Relaxed structures: P4/mmm FePt(001) on C2/m Ga2O3(100)

5 cells of FePt(001) on 2 of Ga2O3(100), with [2-10] along [001]; the film is strained by −0.3% and −4.8% in the plane and +2.8% along its normal. The learned potential PET-MAD placed the film on the substrate, for up to three pairs of terminations. DFT then relaxed up to 6 Å on each side of the interface, with the rest of the substrate held and the rest of the film rigid, and the same atoms of each slab alone.

The strained slab of P4/mmm FePt(001) alone (20 Fe and 20 Pt atoms), relaxed in r2SCAN+rVV10:
40
Lattice="0 5.807 0 -6.0793 0 0 0 0 26.88" pbc="T T F"
Fe -5.001 0.27 6.776
Fe -2.57 1.432 6.776
Fe -0.138 2.593 6.776
Fe -3.786 3.755 6.776
Fe -1.354 4.916 6.776
Pt -0.746 0.851 8.658
Pt -4.394 2.013 8.658
Pt -1.962 3.174 8.658
Pt -5.609 4.335 8.658
Pt -3.178 5.497 8.658
Fe -5.001 0.271 10.581
Fe -2.57 1.432 10.581
Fe -0.138 2.593 10.581
Fe -3.786 3.755 10.581
Fe -1.354 4.916 10.581
Pt -0.746 0.851 12.487
Pt -4.394 2.013 12.487
Pt -1.962 3.174 12.487
Pt -5.609 4.335 12.487
Pt -3.178 5.497 12.487
Fe -5.002 0.271 14.393
Fe -2.57 1.432 14.393
Fe -0.138 2.593 14.393
Fe -3.786 3.755 14.393
Fe -1.354 4.916 14.393
Pt -0.746 0.851 16.3
Pt -4.394 2.013 16.3
Pt -1.962 3.174 16.3
Pt -5.609 4.335 16.3
Pt -3.178 5.497 16.3
Fe -5.002 0.271 18.206
Fe -2.57 1.432 18.206
Fe -0.138 2.593 18.206
Fe -3.786 3.755 18.206
Fe -1.354 4.916 18.206
Pt -0.746 0.851 20.113
Pt -4.394 2.013 20.113
Pt -1.962 3.174 20.113
Pt -5.609 4.335 20.113
Pt -3.178 5.497 20.113
